Relaxed structures from a DFT study of dicobalt hexacarbonyl tert-butylacetylene adsorbed on AlN(0001), with NH2 on three in four of the top Al atoms and NH3 on the rest

They can include metastable forms and reference structures, such as a clean host or a free molecule. Learned potentials proposed many of the starting structures, and made any amorphous part.

A slab (Al48C12Co2H46N60O6), relaxed in r2SCAN+rVV10 with the first 57 atoms held:
174
Lattice="10.7517 0 0 -5.3759 9.3113 0 0 0 36" pbc="T T F"
H 1.787 0.009 5
H -0.886 1.552 5
H 1.786 3.095 5
H 7.163 3.113 5
H 4.49 4.656 5
H 1.787 6.216 5
H 7.163 6.199 5
H -0.885 7.759 5
H 1.787 9.303 5
N 7.169 0.002 6.022
N 4.48 1.552 6.023
N 9.854 1.552 6.022
N 1.793 3.106 6.022
N 7.169 3.103 6.022
N -0.896 4.656 6.023
N 4.478 4.656 6.022
N -3.583 6.209 6.023
N 1.793 6.206 6.022
N -0.897 7.76 6.023
N 4.48 7.759 6.023
N -3.583 9.31 6.023
Al 3.621 0.063 6.587
Al 0.896 1.552 6.617
Al 6.199 1.552 6.587
Al 3.62 3.041 6.587
Al -1.755 3.167 6.587
Al 0.823 4.656 6.587
Al 6.272 4.656 6.617
Al -1.755 6.144 6.587
Al 3.62 6.271 6.587
Al 0.896 7.76 6.617
Al 6.199 7.759 6.587
Al 3.621 9.248 6.587
N 3.584 0 8.482
N 8.96 0 8.482
N 0.896 1.552 8.482
N 6.272 1.552 8.482
N -1.792 3.104 8.482
N 3.584 3.104 8.482
N 0.896 4.656 8.482
N 6.272 4.656 8.482
N -1.792 6.207 8.482
N 3.584 6.207 8.482
N -4.48 7.759 8.482
N 0.896 7.759 8.482
Al 1.792 0 9.07
Al 7.168 0 9.07
Al -0.896 1.552 9.07
Al 4.48 1.552 9.07
Al 1.792 3.104 9.07
Al 7.168 3.104 9.07
Al -0.896 4.656 9.07
Al 4.48 4.656 9.07
Al -3.584 6.207 9.07
Al 1.792 6.207 9.07
Al -0.896 7.759 9.07
Al 4.48 7.759 9.07
N 1.79 0.006 10.946
N 1.786 3.104 10.95
N 7.163 6.202 10.945
N -0.888 7.756 10.946
N -0.894 1.549 10.951
N 4.482 1.555 10.957
N 7.17 3.109 10.951
N -0.894 4.654 10.959
N 4.484 4.653 10.951
N 1.794 6.212 10.952
N 4.476 7.758 10.957
N 1.789 9.308 10.952
Al -4.476 7.759 11.549
Al -1.791 9.303 11.546
Al 8.954 0.003 11.57
Al 0.894 1.556 11.579
Al 6.282 1.555 11.565
Al 3.575 3.108 11.564
Al 8.961 3.097 11.569
Al 0.902 4.662 11.569
Al 6.272 4.654 11.583
Al -1.797 6.211 11.555
Al 3.584 6.199 11.569
Al 0.899 7.758 11.586
N 6.28 1.563 13.448
N 3.564 3.1 13.447
N -1.803 6.212 13.431
N -4.473 7.763 13.423
N -1.787 9.3 13.42
N 0.895 1.555 13.456
N -1.781 3.096 13.455
N 0.902 4.673 13.455
N 6.272 4.653 13.461
N 3.596 6.192 13.455
N 0.898 7.758 13.467
N 3.574 9.308 13.455
Al 1.8 0.003 14.034
Al 4.479 1.547 13.951
Al -0.898 4.665 13.977
Al 4.488 7.757 13.974
Al 7.156 0.005 14.097
Al 9.859 1.539 14.093
Al 1.769 3.109 14.086
Al 7.181 3.112 14.093
Al 4.487 4.631 14.084
Al 1.809 6.221 14.096
Al 7.159 6.211 14.064
Al -0.897 7.752 14.063
N 1.842 0.066 15.898
N 7.003 0.053 15.939
N 9.895 1.385 15.939
N 4.434 1.475 15.88
N 1.585 3.161 15.926
N 7.291 3.219 15.936
N 4.527 4.429 15.925
N -0.952 4.754 15.908
N 7.047 6.241 15.929
N 1.926 6.353 15.938
N -0.877 7.659 15.928
N 4.564 7.739 15.908
H 3.54 1.025 16.139
H 0.975 0.53 16.179
H 5.226 0.899 16.196
H 4.509 2.429 16.249
H -1.851 4.359 16.215
H -0.889 5.753 16.189
H 5.399 7.184 16.19
H 4.662 8.706 16.238
H -0.182 4.207 16.298
H 7.04 5.274 16.251
H 3.695 7.338 16.272
H -0.052 8.163 16.252
H -3.607 8.454 16.315
H 9.062 1.1 16.433
H 7.939 2.633 16.441
H 1.755 4.034 16.406
H 3.647 4.198 16.365
H -2.89 6.637 16.384
H -1.651 8.139 16.374
H 7.171 0.906 16.452
H -0.359 2.092 16.466
H 1.87 2.399 16.526
H 6.432 3.318 16.461
H 5.015 5.089 16.517
H 2.557 5.757 16.454
H 1.103 6.511 16.505
H 1.956 8.57 16.473
H 2.485 0.725 17.74
C 2.546 0.906 18.809
H -3.351 7.267 18.831
H -0.849 7.936 18.781
O 6.188 1.639 18.905
O 3.136 4.753 18.882
O 0.019 3.897 19.017
O 4.457 9.009 19.075
C 3.298 3.708 19.323
C 5.145 1.795 19.353
C 0.478 2.935 19.436
C -0.087 0.362 19.494
C -3.263 7.206 19.919
C -0.849 7.862 19.871
C 2.764 0.263 19.963
Co 3.542 2.079 19.992
Co 1.17 1.428 20.08
H -0.589 6.835 20.14
H -2.955 6.191 20.179
H -0.077 8.523 20.269
H -4.246 7.385 20.357
C -2.229 8.21 20.455
C 3.854 2.279 21.738
C 0.896 1.449 21.844
C -2.179 8.137 21.978
H -1.896 7.131 22.295
H -3.152 8.368 22.416
H -1.446 8.838 22.381
O 4.047 2.398 22.857
O 0.725 1.458 22.973

A slab (Al48C12Co2H46N60O6), relaxed in r2SCAN+rVV10 with the first 57 atoms held:
174
Lattice="10.7517 0 0 -5.3759 9.3113 0 0 0 36" pbc="T T F"
H 1.787 0.009 5
H -0.886 1.552 5
H 1.786 3.095 5
H 7.163 3.113 5
H 4.49 4.656 5
H 1.787 6.216 5
H 7.163 6.199 5
H -0.885 7.759 5
H 1.787 9.303 5
N 7.169 0.002 6.022
N 4.48 1.552 6.023
N 9.854 1.552 6.022
N 1.793 3.106 6.022
N 7.169 3.103 6.022
N -0.896 4.656 6.023
N 4.478 4.656 6.022
N -3.583 6.209 6.023
N 1.793 6.206 6.022
N -0.897 7.76 6.023
N 4.48 7.759 6.023
N -3.583 9.31 6.023
Al 3.621 0.063 6.587
Al 0.896 1.552 6.617
Al 6.199 1.552 6.587
Al 3.62 3.041 6.587
Al -1.755 3.167 6.587
Al 0.823 4.656 6.587
Al 6.272 4.656 6.617
Al -1.755 6.144 6.587
Al 3.62 6.271 6.587
Al 0.896 7.76 6.617
Al 6.199 7.759 6.587
Al 3.621 9.248 6.587
N 3.584 0 8.482
N 8.96 0 8.482
N 0.896 1.552 8.482
N 6.272 1.552 8.482
N -1.792 3.104 8.482
N 3.584 3.104 8.482
N 0.896 4.656 8.482
N 6.272 4.656 8.482
N -1.792 6.207 8.482
N 3.584 6.207 8.482
N -4.48 7.759 8.482
N 0.896 7.759 8.482
Al 1.792 0 9.07
Al 7.168 0 9.07
Al -0.896 1.552 9.07
Al 4.48 1.552 9.07
Al 1.792 3.104 9.07
Al 7.168 3.104 9.07
Al -0.896 4.656 9.07
Al 4.48 4.656 9.07
Al -3.584 6.207 9.07
Al 1.792 6.207 9.07
Al -0.896 7.759 9.07
Al 4.48 7.759 9.07
N 1.79 0.006 10.946
N 7.163 6.202 10.946
N -0.888 7.755 10.946
N -0.894 1.549 10.951
N 4.481 1.555 10.958
N 1.786 3.104 10.95
N 7.17 3.109 10.951
N -0.894 4.654 10.958
N 4.484 4.652 10.951
N 1.794 6.212 10.952
N 4.477 7.758 10.958
N 1.788 9.309 10.951
Al -1.791 9.303 11.548
Al 8.953 0.003 11.568
Al 0.894 1.555 11.578
Al 6.281 1.556 11.564
Al 3.575 3.109 11.564
Al 8.961 3.097 11.569
Al 0.902 4.662 11.569
Al 6.271 4.654 11.584
Al -1.798 6.211 11.555
Al 3.585 6.198 11.569
Al -4.475 7.76 11.551
Al 0.899 7.759 11.584
N 6.279 1.564 13.446
N 3.564 3.102 13.448
N -1.805 6.211 13.431
N -4.473 7.765 13.426
N -1.787 9.299 13.423
N 0.894 1.555 13.456
N -1.781 3.095 13.453
N 0.901 4.673 13.454
N 6.269 4.654 13.464
N 3.596 6.192 13.454
N 0.899 7.758 13.463
N 3.572 9.308 13.453
Al 1.8 0.004 14.04
Al 4.479 1.548 13.951
Al -0.899 4.663 13.977
Al 4.487 7.757 13.972
Al 7.154 0.005 14.093
Al 9.858 1.538 14.091
Al 1.768 3.109 14.084
Al 7.181 3.112 14.092
Al 4.485 4.632 14.089
Al 1.809 6.222 14.092
Al 7.159 6.212 14.067
Al -0.894 7.749 14.063
N 1.852 0.059 15.906
N 6.996 0.064 15.934
N 9.892 1.379 15.937
N 4.429 1.486 15.878
N 1.583 3.145 15.925
N 7.287 3.223 15.931
N 4.525 4.44 15.934
N -0.941 4.749 15.908
N 7.04 6.242 15.931
N 1.935 6.357 15.933
N -0.854 7.64 15.925
N 4.555 7.748 15.906
H 3.529 1.05 16.139
H 1.002 0.537 16.21
H 5.213 0.902 16.201
H 4.517 2.442 16.243
H -1.841 4.365 16.225
H -0.867 5.751 16.183
H 5.384 7.188 16.191
H 4.656 8.721 16.225
H -0.169 4.194 16.285
H 7.041 5.275 16.253
H 3.678 7.35 16.259
H -0.047 8.17 16.251
H -3.622 8.439 16.299
H 7.161 0.929 16.429
H 9.046 1.12 16.424
H 1.779 4.002 16.423
H 3.657 4.206 16.396
H 2.556 5.747 16.443
H -2.909 6.642 16.402
H -1.641 8.08 16.386
H -0.363 2.091 16.458
H 1.868 2.366 16.504
H 7.936 2.657 16.456
H 6.432 3.338 16.46
H 5.033 5.094 16.514
H 1.113 6.527 16.497
H 1.956 8.595 16.483
H 2.963 0.152 17.742
H 0.365 1.043 18.673
C 3.173 0.14 18.805
O 6.574 1.981 18.895
O -2.159 5.763 18.934
H 6.034 7.8 18.873
O 2.648 3.808 19.031
O 1.49 8.069 19.011
C 5.548 1.766 19.356
C -1.817 6.76 19.378
C 0.419 8.163 19.402
C 3.138 2.862 19.453
C 0.266 1.082 19.761
C 2.498 0.079 19.961
H 9.96 0.967 20.012
Co 3.941 1.425 20.039
C 5.908 7.917 19.953
Co -1.247 8.284 20.023
H 0.592 2.065 20.107
H 4.842 7.851 20.183
C -4.297 9.273 20.43
H 6.417 7.092 20.452
C 4.041 1.71 21.799
C -1.153 7.95 21.773
C 0.96 0.065 21.948
H 1.316 1.034 22.302
H 5.293 9.266 22.251
H -3.834 8.596 22.441
O 4.098 1.882 22.926
O -1.106 7.736 22.894

A slab (Al48C12Co2H46N60O6), relaxed in r2SCAN+rVV10 with the first 57 atoms held:
174
Lattice="10.7517 0 0 -5.3759 9.3113 0 0 0 36" pbc="T T F"
H 1.787 0.009 5
H -0.886 1.552 5
H 1.786 3.095 5
H 7.163 3.113 5
H 4.49 4.656 5
H 1.787 6.216 5
H 7.163 6.199 5
H -0.885 7.759 5
H 1.787 9.303 5
N 7.169 0.002 6.022
N 4.48 1.552 6.023
N 9.854 1.552 6.022
N 1.793 3.106 6.022
N 7.169 3.103 6.022
N -0.896 4.656 6.023
N 4.478 4.656 6.022
N -3.583 6.209 6.023
N 1.793 6.206 6.022
N -0.897 7.76 6.023
N 4.48 7.759 6.023
N -3.583 9.31 6.023
Al 3.621 0.063 6.587
Al 0.896 1.552 6.617
Al 6.199 1.552 6.587
Al 3.62 3.041 6.587
Al -1.755 3.167 6.587
Al 0.823 4.656 6.587
Al 6.272 4.656 6.617
Al -1.755 6.144 6.587
Al 3.62 6.271 6.587
Al 0.896 7.76 6.617
Al 6.199 7.759 6.587
Al 3.621 9.248 6.587
N 3.584 0 8.482
N 8.96 0 8.482
N 0.896 1.552 8.482
N 6.272 1.552 8.482
N -1.792 3.104 8.482
N 3.584 3.104 8.482
N 0.896 4.656 8.482
N 6.272 4.656 8.482
N -1.792 6.207 8.482
N 3.584 6.207 8.482
N -4.48 7.759 8.482
N 0.896 7.759 8.482
Al 1.792 0 9.07
Al 7.168 0 9.07
Al -0.896 1.552 9.07
Al 4.48 1.552 9.07
Al 1.792 3.104 9.07
Al 7.168 3.104 9.07
Al -0.896 4.656 9.07
Al 4.48 4.656 9.07
Al -3.584 6.207 9.07
Al 1.792 6.207 9.07
Al -0.896 7.759 9.07
Al 4.48 7.759 9.07
N 1.791 0.008 10.946
N 7.163 6.203 10.946
N -0.889 7.758 10.946
N -0.892 1.55 10.951
N 4.48 1.554 10.959
N 1.787 3.103 10.952
N 7.169 3.107 10.951
N -0.894 4.654 10.958
N 4.483 4.651 10.95
N 1.793 6.213 10.951
N 4.477 7.759 10.957
N 1.786 9.31 10.952
Al -4.474 7.764 11.548
Al 8.952 0.005 11.565
Al 0.895 1.555 11.584
Al 6.277 1.556 11.57
Al 3.576 3.107 11.569
Al 8.96 3.097 11.569
Al 0.903 4.661 11.569
Al 6.27 4.652 11.579
Al -1.794 6.212 11.551
Al 3.584 6.198 11.565
Al 0.898 7.759 11.585
Al -1.792 9.305 11.556
N 8.946 -0.001 13.447
N -1.799 6.212 13.425
N 3.596 6.192 13.449
N -4.472 7.769 13.422
N -1.789 9.299 13.432
N 0.895 1.555 13.464
N 6.274 1.565 13.455
N -1.784 3.096 13.454
N 3.565 3.1 13.456
N 0.903 4.673 13.454
N 6.269 4.653 13.456
N 0.898 7.758 13.465
Al 4.474 1.546 13.978
Al -0.898 4.663 13.972
Al 7.16 6.212 14.037
Al 4.485 7.761 13.955
Al 1.8 0.006 14.063
Al 7.154 0.006 14.095
Al 9.857 1.538 14.093
Al 1.77 3.11 14.092
Al 7.178 3.114 14.093
Al 4.486 4.634 14.085
Al 1.81 6.224 14.088
Al -0.896 7.75 14.069
N 1.873 0.092 15.925
N 7.009 0.051 15.935
N 9.886 1.374 15.934
N 4.421 1.465 15.908
N 1.59 3.154 15.936
N 7.302 3.222 15.94
N 4.55 4.463 15.926
N -0.919 4.729 15.907
N 7.094 6.229 15.902
N 1.961 6.352 15.931
N -0.86 7.637 15.935
N 4.568 7.752 15.884
H 5.395 7.192 16.148
H 5.202 0.876 16.225
H 3.518 1.028 16.185
H -1.81 4.33 16.226
H 7.108 5.253 16.204
H -0.848 5.727 16.192
H 4.682 8.723 16.204
H 1.014 0.532 16.252
H 4.518 2.406 16.294
H -0.134 4.169 16.258
H -2.8 6.612 16.289
H 3.697 7.353 16.25
H -0.017 8.116 16.252
H 7.16 0.908 16.445
H 9.057 1.083 16.431
H 7.958 2.625 16.423
H 1.823 4.005 16.427
H 3.725 4.185 16.437
H 2.615 5.73 16.388
H -1.604 8.141 16.406
H -3.496 8.501 16.386
H -0.354 2.054 16.481
H 1.876 2.364 16.5
H 6.445 3.3 16.471
H 5.095 5.085 16.506
H 1.152 6.473 16.526
H 1.963 8.578 16.48
H 6.488 7.042 17.761
H 7.652 4.505 18.652
H -1.395 6.451 18.824
C 6.416 7.191 18.832
O 3.767 0.382 18.933
O 2.78 8.395 18.952
O -0.419 1.554 19.167
O 4.078 4.28 19.236
C 3.641 7.81 19.428
C -2.576 9.279 19.383
C 0.249 0.685 19.5
C 4.464 5.296 19.601
C 7.724 4.401 19.738
C -1.378 6.272 19.903
H 8.531 3.7 19.963
C -3.795 6.723 19.965
H 6.791 3.973 20.107
H -0.606 5.529 20.118
Co 4.993 6.88 20.117
Co -4.074 8.674 20.058
C -2.737 5.755 20.405
H -1.104 7.202 20.403
C -3.83 8.953 21.803
C -2.701 5.591 21.922
C 4.76 6.793 21.884
H -1.914 4.889 22.205
H 7.102 5.203 22.296
H -2.499 6.542 22.417
O -3.666 9.126 22.92
O 4.623 6.74 23.016

A slab (Al48C12Co2H46N60O6), relaxed in r2SCAN+rVV10 with the first 57 atoms held:
174
Lattice="10.7517 0 0 -5.3759 9.3113 0 0 0 36" pbc="T T F"
H 1.787 0.009 5
H -0.886 1.552 5
H 1.786 3.095 5
H 7.163 3.113 5
H 4.49 4.656 5
H 1.787 6.216 5
H 7.163 6.199 5
H -0.885 7.759 5
H 1.787 9.303 5
N 7.169 0.002 6.022
N 4.48 1.552 6.023
N 9.854 1.552 6.022
N 1.793 3.106 6.022
N 7.169 3.103 6.022
N -0.896 4.656 6.023
N 4.478 4.656 6.022
N -3.583 6.209 6.023
N 1.793 6.206 6.022
N -0.897 7.76 6.023
N 4.48 7.759 6.023
N -3.583 9.31 6.023
Al 3.621 0.063 6.587
Al 0.896 1.552 6.617
Al 6.199 1.552 6.587
Al 3.62 3.041 6.587
Al -1.755 3.167 6.587
Al 0.823 4.656 6.587
Al 6.272 4.656 6.617
Al -1.755 6.144 6.587
Al 3.62 6.271 6.587
Al 0.896 7.76 6.617
Al 6.199 7.759 6.587
Al 3.621 9.248 6.587
N 3.584 0 8.482
N 8.96 0 8.482
N 0.896 1.552 8.482
N 6.272 1.552 8.482
N -1.792 3.104 8.482
N 3.584 3.104 8.482
N 0.896 4.656 8.482
N 6.272 4.656 8.482
N -1.792 6.207 8.482
N 3.584 6.207 8.482
N -4.48 7.759 8.482
N 0.896 7.759 8.482
Al 1.792 0 9.07
Al 7.168 0 9.07
Al -0.896 1.552 9.07
Al 4.48 1.552 9.07
Al 1.792 3.104 9.07
Al 7.168 3.104 9.07
Al -0.896 4.656 9.07
Al 4.48 4.656 9.07
Al -3.584 6.207 9.07
Al 1.792 6.207 9.07
Al -0.896 7.759 9.07
Al 4.48 7.759 9.07
N 1.791 0.008 10.946
N 7.163 6.203 10.946
N -0.889 7.758 10.945
N 7.163 -0.001 10.951
N -0.891 1.55 10.952
N 4.48 1.554 10.958
N 1.787 3.102 10.952
N 7.17 3.107 10.951
N -0.893 4.653 10.957
N 4.482 4.651 10.95
N 1.793 6.212 10.951
N 4.477 7.759 10.958
Al -1.794 6.211 11.55
Al -4.474 7.764 11.548
Al 8.952 0.006 11.565
Al 0.895 1.554 11.587
Al 6.277 1.556 11.568
Al 3.575 3.106 11.569
Al 8.961 3.097 11.569
Al 0.904 4.66 11.569
Al 6.27 4.652 11.578
Al 3.584 6.197 11.564
Al 0.898 7.76 11.582
Al -1.793 9.305 11.555
N 8.946 0.002 13.448
N -1.799 6.211 13.423
N 3.597 6.192 13.449
N -4.472 7.769 13.421
N -1.791 9.298 13.43
N 0.896 1.554 13.468
N 6.273 1.564 13.453
N -1.782 3.096 13.453
N 3.565 3.098 13.454
N 0.904 4.673 13.455
N 6.27 4.653 13.455
N 0.898 7.76 13.461
Al 4.473 1.543 13.976
Al -0.897 4.663 13.974
Al 7.161 6.213 14.037
Al 4.485 7.761 13.953
Al 1.8 0.002 14.068
Al 7.154 0.007 14.093
Al 9.858 1.539 14.098
Al 1.771 3.111 14.096
Al 7.178 3.112 14.087
Al 4.487 4.631 14.082
Al 1.809 6.226 14.085
Al -0.895 7.749 14.065
N 7.005 0.046 15.934
N 1.877 0.074 15.93
N 9.888 1.383 15.94
N 4.423 1.455 15.908
N 1.599 3.151 15.937
N 7.301 3.22 15.934
N 4.538 4.438 15.926
N -0.923 4.735 15.908
N 7.075 6.212 15.9
N 1.964 6.361 15.927
N -0.858 7.627 15.925
N 4.574 7.762 15.88
H 5.411 7.212 16.138
H 5.216 0.873 16.213
H 3.522 1.008 16.184
H -1.814 4.334 16.226
H 7.114 5.229 16.178
H -0.858 5.737 16.189
H 4.681 8.737 16.193
H 1.035 0.539 16.266
H 4.511 2.401 16.287
H -0.142 4.179 16.268
H -2.852 6.618 16.332
H 3.711 7.355 16.256
H -0.022 8.107 16.255
H 7.958 2.619 16.41
H 1.791 4 16.45
H 3.684 4.177 16.399
H 2.605 5.719 16.37
H -1.611 8.107 16.404
H -3.513 8.486 16.398
H 7.194 0.891 16.451
H 9.074 1.089 16.458
H -0.329 2.05 16.483
H 1.865 2.364 16.513
H 6.438 3.284 16.459
H 5.049 5.087 16.508
H 1.147 6.454 16.517
H 1.963 8.556 16.454
H 6.135 6.444 17.744
H 5.378 3.496 18.64
H 7.87 4.214 18.629
O 2.499 4.948 18.836
C 5.941 6.464 18.812
O 3.277 9.261 18.902
O 0.998 0.963 19.18
C 3.266 5.666 19.293
C 3.723 8.298 19.331
O -1.231 7.287 19.432
C -4.236 9.218 19.593
C 5.491 3.339 19.716
C 7.882 4.062 19.712
C -2.327 7.378 19.748
H 5.846 2.319 19.881
H 8.17 3.026 19.909
C 6.082 5.722 19.917
Co 4.418 6.79 19.973
H -2.112 4.712 20.149
H 4.51 3.437 20.185
Co -4.007 7.556 20.203
C 6.495 4.336 20.317
C 3.995 6.707 21.704
C 6.546 4.168 21.833
C -3.888 7.646 21.982
H 6.826 3.144 22.089
H 5.573 4.376 22.284
H 7.281 4.841 22.277
O 3.732 6.646 22.814
O -3.812 7.694 23.12

A slab (Al48C12Co2H46N60O6), relaxed in r2SCAN+rVV10 with the first 57 atoms held:
174
Lattice="10.7517 0 0 -5.3759 9.3113 0 0 0 36" pbc="T T F"
H 1.787 0.009 5
H -0.886 1.552 5
H 1.786 3.095 5
H 7.163 3.113 5
H 4.49 4.656 5
H 1.787 6.216 5
H 7.163 6.199 5
H -0.885 7.759 5
H 1.787 9.303 5
N 7.169 0.002 6.022
N 4.48 1.552 6.023
N 9.854 1.552 6.022
N 1.793 3.106 6.022
N 7.169 3.103 6.022
N -0.896 4.656 6.023
N 4.478 4.656 6.022
N -3.583 6.209 6.023
N 1.793 6.206 6.022
N -0.897 7.76 6.023
N 4.48 7.759 6.023
N -3.583 9.31 6.023
Al 3.621 0.063 6.587
Al 0.896 1.552 6.617
Al 6.199 1.552 6.587
Al 3.62 3.041 6.587
Al -1.755 3.167 6.587
Al 0.823 4.656 6.587
Al 6.272 4.656 6.617
Al -1.755 6.144 6.587
Al 3.62 6.271 6.587
Al 0.896 7.76 6.617
Al 6.199 7.759 6.587
Al 3.621 9.248 6.587
N 3.584 0 8.482
N 8.96 0 8.482
N 0.896 1.552 8.482
N 6.272 1.552 8.482
N -1.792 3.104 8.482
N 3.584 3.104 8.482
N 0.896 4.656 8.482
N 6.272 4.656 8.482
N -1.792 6.207 8.482
N 3.584 6.207 8.482
N -4.48 7.759 8.482
N 0.896 7.759 8.482
Al 1.792 0 9.07
Al 7.168 0 9.07
Al -0.896 1.552 9.07
Al 4.48 1.552 9.07
Al 1.792 3.104 9.07
Al 7.168 3.104 9.07
Al -0.896 4.656 9.07
Al 4.48 4.656 9.07
Al -3.584 6.207 9.07
Al 1.792 6.207 9.07
Al -0.896 7.759 9.07
Al 4.48 7.759 9.07
N 1.787 0.009 10.948
N 7.17 3.107 10.948
N 7.165 6.205 10.943
N -0.889 7.758 10.944
N 1.788 9.307 10.947
N -0.889 1.551 10.956
N 4.478 1.558 10.961
N 1.79 3.101 10.955
N 4.48 4.65 10.955
N -0.891 4.653 10.959
N 1.786 6.207 10.952
N 4.479 7.759 10.951
Al -1.795 9.304 11.55
Al 8.955 0.001 11.562
Al 0.899 1.557 11.592
Al 6.279 1.553 11.56
Al 3.572 3.107 11.579
Al 8.96 3.1 11.567
Al 0.903 4.651 11.577
Al 6.275 4.656 11.571
Al -1.794 6.21 11.554
Al 3.58 6.206 11.555
Al -4.475 7.761 11.555
Al 0.897 7.759 11.581
N 6.276 1.557 13.44
N -1.789 3.1 13.449
N 6.275 4.658 13.442
N -1.793 6.208 13.425
N 3.58 6.207 13.429
N -4.473 7.765 13.431
N -1.793 9.3 13.417
N 3.575 9.306 13.441
N 0.905 1.567 13.482
N 3.561 3.105 13.489
N 0.906 4.644 13.476
N 0.899 7.759 13.458
Al 4.481 1.536 13.969
Al -0.901 4.66 13.992
Al 4.493 4.668 14.043
Al 4.486 7.758 13.983
Al 7.161 0.002 14.084
Al 9.852 1.538 14.075
Al 1.776 3.103 14.129
Al 7.169 3.113 14.069
Al -3.582 6.215 14.069
Al 1.798 6.218 14.079
Al -0.898 7.754 14.06
Al -3.575 9.308 14.07
N 7.026 0.037 15.93
N 1.91 0.106 15.912
N 4.436 1.404 15.883
N 9.871 1.39 15.896
N 7.227 3.224 15.901
N 4.503 4.742 15.896
N -0.938 4.792 15.918
N 7.091 6.239 15.922
N 1.882 6.29 15.925
N -0.854 7.664 15.913
N 4.575 7.776 15.916
O 1.563 3.124 15.954
H 3.523 0.942 16.138
H -0.899 5.814 16.15
H 5.226 0.811 16.172
H 3.824 5.439 16.189
H 5.404 7.224 16.208
H -0.047 8.188 16.244
H 4.694 8.757 16.209
H 1.16 0.693 16.261
H -1.826 4.412 16.258
H 5.377 5.104 16.265
H 7.185 5.281 16.258
H 3.719 7.384 16.322
H 7.176 0.909 16.418
H 9.035 1.106 16.383
H 4.5 2.288 16.371
H 7.92 2.693 16.405
H -0.186 4.315 16.409
H 1.986 5.409 16.411
H -2.946 6.738 16.434
H 1.065 6.707 16.358
H -1.632 8.074 16.413
H -0.366 2.026 16.488
H 6.417 3.317 16.496
H -3.547 8.568 16.454
H 2.009 8.589 16.494
H 3.72 3.796 16.941
C 1.778 3.111 17.255
N 3.026 3.339 17.616
O 8.439 2.584 18.587
C -1.171 2.756 18.556
H 3.181 3.407 18.609
O -1.662 5.96 18.749
Co 0.559 2.835 18.836
O 3.181 6.359 18.811
C 0.921 1.148 18.882
O 1.146 0.024 18.957
C -0.669 5.596 19.198
C 2.234 5.834 19.193
Co 0.832 5.051 19.946
C 1.658 3.318 20.353
C 0.362 3.284 20.721
H 2.609 3.027 20.781
H 9.408 1.124 20.857
H 8.37 3.473 20.988
C 0.783 5.992 21.42
H 0.168 0.782 21.712
C -0.765 1.347 21.754
C -0.494 2.855 21.88
C -1.823 3.611 21.914
H -1.659 4.68 22.058
O 0.733 6.659 22.352
H 9.419 1.004 22.622
H 8.315 3.246 22.74
H 1.216 2.548 23.194
C 0.278 3.106 23.184
H 0.504 4.164 23.317
H -0.323 2.782 24.036

The free adsorbate (C12Co2H10O6), relaxed in r2SCAN+rVV10:
30
C12Co2H10O6
C 1.786 -1.804 -0.404
C 0.404 -1.455 0.17
C -0.623 -2.475 -0.342
C 0.458 -1.505 1.695
C 0.015 -0.095 -0.329
C -0.204 0.582 -1.468
Co 0.791 1.709 -0.241
C 1.075 1.932 1.505
O 1.255 2.073 2.624
C 0.589 3.345 -0.927
O 0.464 4.383 -1.385
C 2.42 1.413 -0.806
O 3.483 1.247 -1.191
Co -1.566 1.059 -0.168
C -2.841 -0.036 -0.652
O -3.687 -0.729 -0.986
C -1.825 1.123 1.595
O -1.989 1.162 2.724
C -2.267 2.563 -0.826
O -2.714 3.517 -1.264
H 2.048 -2.828 -0.128
H 2.554 -1.141 -0.007
H 1.791 -1.729 -1.493
H -0.721 -2.427 -1.428
H -0.304 -3.483 -0.07
H -1.604 -2.301 0.102
H 1.186 -0.794 2.086
H -0.516 -1.276 2.13
H 0.749 -2.504 2.025
H -0.207 0.474 -2.54
